Relaxed surfaces of Cs2GeCl3F (Pnma)

Miller indices refer to the conventional cell with roughly a = 10.5 Å, b = 17.0 Å, c = 5.0 Å. A slab's termination, or an adsorbate's site, needn't be the most stable one. Unless it was free, the lattice is the bulk crystal's, which may come from another functional.

A (010) slab (12 Cl, 8 Cs, 4 F and 4 Ge atoms), relaxed in r2SCAN:
28
Lattice="4.9456 0 0 0 10.7682 0 0 0 30.4616" pbc="T T F"
Cl 3.676 4.086 8.198
Cl 3.742 9.47 8.198
Cs 1.285 1.296 8.489
Cs 1.188 6.68 8.489
F 0.449 4.385 10.842
F 2.024 9.769 10.842
Cl 3.786 1.741 10.885
Ge 3.594 4.162 10.857
Cl 3.633 7.125 10.885
Ge 3.824 9.546 10.857
Cs 1.267 1.314 13.375
Cs 1.206 6.698 13.375
Cl 3.727 4.08 13.62
Cl 3.691 9.464 13.62
Cl 1.255 1.304 16.841
Cl 1.218 6.688 16.841
Cs 3.74 4.07 17.087
Cs 3.679 9.454 17.087
F 2.922 0.999 19.619
Ge 1.122 1.222 19.605
Cl 1.313 3.643 19.577
F 4.496 6.383 19.619
Ge 1.351 6.606 19.605
Cl 1.16 9.027 19.577
Cs 3.758 4.089 21.972
Cs 3.66 9.473 21.972
Cl 1.203 1.298 22.264
Cl 1.27 6.682 22.264

A (010) slab (12 Cl, 8 Cs, 4 F and 4 Ge atoms), relaxed in r2SCAN:
28
Lattice="4.9456 0 0 0 10.7682 0 0 0 33.6745" pbc="T T F"
Cl 3.712 2.072 8.176
Ge 3.888 4.3 8.636
F 0.737 4.261 8.95
Cs 1.223 1.151 10.499
Cs 1.205 6.876 10.698
Cl 3.678 9.289 10.918
Cl 3.494 4.105 11.01
Cl 1.219 1.352 14.005
Cl 1.211 6.563 14.179
Cs 3.69 9.588 14.313
Cs 3.709 3.902 14.488
Cl 1.211 8.984 16.734
F 2.931 1.017 16.827
F 4.487 6.401 16.848
Ge 1.343 6.578 16.758
Ge 1.129 1.194 16.917
Cl 1.262 3.6 16.94
Cs 3.71 9.287 19.186
Cs 3.729 4.204 19.361
Cl 1.261 1.179 19.496
Cl 1.254 6.736 19.67
Cl 3.925 9.489 22.664
Cl 3.74 3.905 22.757
Cs 1.268 1.491 22.976
Cs 1.25 6.535 23.176
F 1.736 9.645 24.724
Ge 3.53 9.684 25.038
Cl 3.706 7.456 25.499

A (201) slab (36 Cl, 24 Cs, 12 F and 12 Ge atoms), relaxed in r2SCAN:
84
Lattice="14.6215 0 0 0 17.2945 0 0 0 26.8255" pbc="T T F"
Cl 9.957 12.971 7.943
Cl 2.859 12.971 8.119
F 2.529 4.324 8.622
F 5.949 12.971 8.823
Ge 8.064 4.324 9.325
Ge 11.67 12.971 9.536
Ge 0.978 4.324 9.556
Cl 8.079 1.665 9.675
Cl 8.079 6.982 9.675
Cs 8.112 10.6 9.702
Cs 8.112 15.342 9.702
Cl 0.908 1.617 9.809
Cs 4.494 1.945 9.845
Cs 4.494 6.703 9.845
Cl 0.908 7.03 9.809
Ge 4.459 12.971 9.841
Cl 4.542 10.177 9.929
Cl 11.789 10.239 9.938
Cs 1.013 10.529 9.907
Cs 1.013 15.413 9.907
Cl 11.789 15.702 9.938
Cl 4.542 15.765 9.929
Cs 11.947 1.786 9.963
Cs 11.947 6.861 9.963
F 6.528 4.324 10.303
F 10.484 12.971 10.916
Cl 9.633 4.324 11.106
Cl 2.238 4.324 11.538
F 12.854 4.324 11.828
Cl 13.914 12.971 11.865
Cl 6.772 12.971 12.019
F 2.286 12.971 12.239
Ge 4.814 4.324 13.307
Ge 11.836 4.324 13.348
Cs 4.763 10.45 13.341
Cs 4.763 15.492 13.341
Cl 4.734 1.625 13.384
Cl 11.998 1.599 13.377
Cs 8.443 1.863 13.385
Cs 8.443 6.785 13.385
Cl 4.734 7.022 13.384
Cl 11.998 7.048 13.377
Cl 8.447 10.246 13.449
Cl 1.09 10.273 13.441
Cs 12.003 10.51 13.441
Cs 12.003 15.432 13.441
Cl 1.09 15.669 13.441
Cl 8.447 15.695 13.449
Cs 1.061 1.802 13.484
Cs 1.061 6.845 13.484
Ge 1.01 12.971 13.518
Ge 8.61 12.971 13.478
F 3.538 4.324 14.586
Cl 13.674 4.324 14.806
Cl 6.531 4.324 14.961
F 7.591 12.971 14.997
Cl 3.586 12.971 15.287
Cl 10.812 12.971 15.72
F 9.961 4.324 15.91
F 13.917 12.971 16.523
Cl 1.282 1.53 16.897
Cl 8.656 1.592 16.887
Cs 4.811 1.882 16.918
Cs 4.811 6.765 16.918
Cl 1.282 7.117 16.897
Cl 8.656 7.055 16.887
Cs 8.499 10.433 16.863
Cs 8.499 15.508 16.863
Ge 1.365 4.324 16.984
Cl 4.916 10.265 17.017
Cs 1.33 10.592 16.981
Cs 1.33 15.35 16.981
Cl 4.916 15.677 17.017
Cs 12.333 1.953 17.124
Cs 12.333 6.694 17.124
Cl 12.366 10.313 17.151
Cl 12.366 15.629 17.151
Ge 8.775 4.324 17.289
Ge 4.846 12.971 17.27
Ge 12.381 12.971 17.5
F 14.497 4.324 18.003
F 3.295 12.971 18.204
Cl 2.965 4.324 18.707
Cl 10.489 4.324 18.883

A (011) slab (36 Cl, 24 Cs, 12 F and 12 Ge atoms), relaxed in r2SCAN with the first 36 atoms held:
84
Lattice="10.7682 0 0 0 17.9877 0 0 0 30.8407" pbc="T T F"
Ge 1.231 2.485 12.945
Ge 4.153 11.479 12.945
Cl 9.033 2.466 13.013
Cl 7.119 11.46 13.013
Cl 3.649 2.449 13.072
Ge 6.616 2.429 13.141
Cl 1.735 11.443 13.072
Ge 9.537 11.423 13.141
Cl 1.304 5.068 13.796
Cl 6.688 5.071 13.784
Cl 4.08 14.062 13.796
Cl 9.464 14.065 13.784
F 1.049 1.99 14.678
Cs 6.7 8.417 14.735
F 4.335 10.984 14.678
Cs 9.452 17.411 14.735
Cs 1.316 8.41 14.757
Cs 4.068 17.404 14.757
Cs 4.068 4.132 16.106
Cs 9.452 4.138 16.083
Cs 1.316 13.126 16.106
Cs 6.7 13.132 16.083
F 6.433 1.565 16.163
F 9.719 10.559 16.163
Cl 9.464 7.481 17.045
Cl 6.688 16.474 17.045
Cl 4.08 7.477 17.057
Cl 1.304 16.471 17.057
Ge 1.231 1.126 17.7
Ge 4.153 10.119 17.7
Cl 3.649 1.089 17.827
Cl 9.033 1.106 17.768
Cl 1.735 10.083 17.827
Cl 7.119 10.1 17.768
Ge 6.616 1.07 17.896
Ge 9.537 10.063 17.896
Ge 0.739 4.386 7.944
Ge 4.645 13.38 7.944
F 10.061 3.832 8.898
F 6.091 12.826 8.898
Cl 2.152 2.968 9.165
Cl 3.232 11.962 9.165
Cl 1.146 6.264 9.304
Cl 4.238 15.258 9.304
Cl 6.582 6.77 9.39
Cl 9.57 15.763 9.39
Cs 9.674 0.941 9.996
Cs 6.478 9.935 9.996
Cs 4.292 0.599 10.211
Cs 1.092 9.593 10.211
Cs 4.163 5.448 11.218
Cs 9.017 5.508 11.231
Cs 1.221 14.442 11.218
Cs 7.135 14.502 11.231
F 6.427 2.873 11.384
F 9.726 11.867 11.384
Cl 3.982 8.84 12.285
Cl 1.402 17.834 12.285
Cl 9.394 8.825 12.365
Cl 6.758 17.819 12.365
Cl 1.374 3.724 18.476
Cl 4.01 12.718 18.476
Cl 6.786 3.709 18.556
Cl 9.366 12.703 18.556
F 1.043 0.682 19.457
F 4.341 9.676 19.457
Cs 1.751 7.04 19.61
Cs 6.605 7.1 19.622
Cs 3.633 16.034 19.61
Cs 9.548 16.094 19.622
Cs 9.676 2.956 20.629
Cs 6.476 11.95 20.629
Cs 4.29 2.614 20.845
Cs 1.094 11.608 20.845
Cl 4.186 5.779 21.45
Cl 9.622 6.285 21.537
Cl 1.198 14.773 21.45
Cl 6.53 15.279 21.537
Cl 7.536 0.587 21.675
Cl 8.616 9.581 21.675
F 0.707 8.716 21.943
F 4.677 17.71 21.943
Ge 10.029 8.162 22.897
Ge 6.123 17.156 22.897

A (111) slab (36 Cl, 24 Cs, 12 F and 12 Ge atoms), relaxed in r2SCAN with the first 32 atoms held:
84
Lattice="11.8496 0 0 2.0641 17.8689 0 0 0 29.7321" pbc="T T F"
Cl 10.452 0.004 12.54
Cs 5.577 9.197 12.596
Cs 2.144 5.281 12.787
Cl 9.119 14.474 12.843
Ge 10.431 2.666 13.099
Cl 11.865 11.517 13.419
Cl 2.157 8.647 13.661
Cs 9.111 17.843 13.707
F 3.976 2.485 13.794
Cs 5.577 13.944 13.829
Cl 10.452 5.263 13.907
Cl 0.723 2.382 14.192
Ge 2.268 11.293 14.279
F 9.513 2.273 14.611
Cl 5.564 17.31 14.704
Cs 10.46 8.627 14.791
Cs 7.047 4.721 14.941
Cl 2.157 13.906 15.028
F 7.994 11.075 15.121
Ge 3.389 2.054 15.453
Cl 4.934 10.966 15.54
Cl 7.055 8.084 15.826
F 1.682 10.862 15.938
Cs 2.144 17.272 15.903
Cs 10.46 13.374 16.025
Cl 3.5 4.701 16.071
Cl 5.641 1.83 16.313
Ge 7.076 10.682 16.633
Cs 3.513 8.067 16.945
Cl 10.452 16.742 16.89
Cs 11.93 4.15 17.137
Cl 7.055 13.344 17.192
Cl 0.224 1.447 7.868
Ge 12.232 3.742 8.317
Cs 3.622 6.531 8.639
Cl 1.775 12.711 8.704
F 6.596 3.461 9.301
Cl 3.843 9.812 9.424
Cs 9.057 1.295 9.494
F 10.942 3.604 9.619
Cl 2.281 3.466 9.707
Ge 3.884 12.287 9.665
Cs 7.473 14.949 9.802
Cl 12.409 6.65 9.857
Cl 5.796 0.471 10.358
Cs 12.325 9.96 10.407
Cs 9.192 5.872 10.665
F 9.949 12.131 10.717
Ge 5.582 3.122 10.761
Cl 4.298 15.162 10.874
Cl 6.877 11.982 11.175
F 3.148 12.093 11.323
Cl 5.543 5.818 11.389
Cs 2.308 0.547 11.558
Cl 9.061 9.156 11.639
Cs 12.838 14.402 11.71
Cl 7.554 2.988 12.089
Ge 9.031 11.727 12.227
Ge 8.475 1.62 17.505
Cl 9.953 10.359 17.643
Cs 6.733 16.815 18.022
Cl 8.446 4.192 18.093
Cs 3.349 12.8 18.174
Cl 11.964 7.529 18.343
F 2.51 1.254 18.409
Cl 10.63 1.366 18.557
Cl 3.423 16.054 18.858
F 7.558 1.217 19.015
Ge 11.925 10.225 18.971
Cs 8.315 7.475 19.067
Cs 5.182 3.387 19.325
Cl 11.711 12.876 19.374
Cl 5.098 6.697 19.875
Cs 12.098 16.268 19.931
Cl 3.376 9.881 20.025
Ge 1.774 1.061 20.067
F 6.565 9.744 20.114
Cs 8.45 12.052 20.238
Cl 1.814 3.536 20.308
F 10.911 9.886 20.431
Cl 3.882 0.636 21.028
Cs 2.036 6.816 21.093
Ge 5.275 9.605 21.415
Cl 5.433 11.9 21.864
